Relaxed structures: V2CO2

Sheets with different numbers of (001) layers were taken from layered V2CO2, stacked as in the bulk. Indices refer to the conventional cell of the ordered crystal (I-4m2). Each sheet stands free in vacuum, and its atoms and in-plane lattice relaxed.

A sheet of V2CO2 (I-4m2), 1 layer, spin-polarized, relaxed in PBE+D3(BJ) (VASP):
5
Lattice="3.0792 0 0 0 3.0792 0 0 0 17.1573" pbc="T T F"
O 0 0 6.472
V 0 1.54 7.375
C 1.54 1.54 8.579
V 1.54 0 9.783
O 0 0 10.686

A sheet of V2CO2 (I-4m2), 2 layers, spin-polarized, relaxed in PBE+D3(BJ) (VASP):
10
Lattice="3.0844 0 0 0 3.0844 0 0 0 23.6679" pbc="T T F"
O 0 0 6.576
V 0 1.542 7.476
C 1.542 1.542 8.677
V 1.542 0 9.877
O 0 0 10.77
O 1.542 1.542 12.898
V 1.542 0 13.791
C 0 0 14.991
V 0 1.542 16.192
O 1.542 1.542 17.092

A sheet of V2CO2 (I-4m2), 3 layers, spin-polarized, relaxed in PBE+D3(BJ) (VASP):
15
Lattice="3.0871 0 0 0 3.0871 0 0 0 30.1785" pbc="T T F"
O 0 0 6.702
V 0 1.544 7.6
C 1.544 1.544 8.801
V 1.544 0 10
O 0 0 10.891
O 1.544 1.544 13.002
V 1.544 0 13.892
C 0 0 15.089
V 0 1.544 16.286
O 1.544 1.544 17.177
O 0 0 19.287
V 0 1.544 20.178
C 1.544 1.544 21.378
V 1.544 0 22.578
O 0 0 23.476
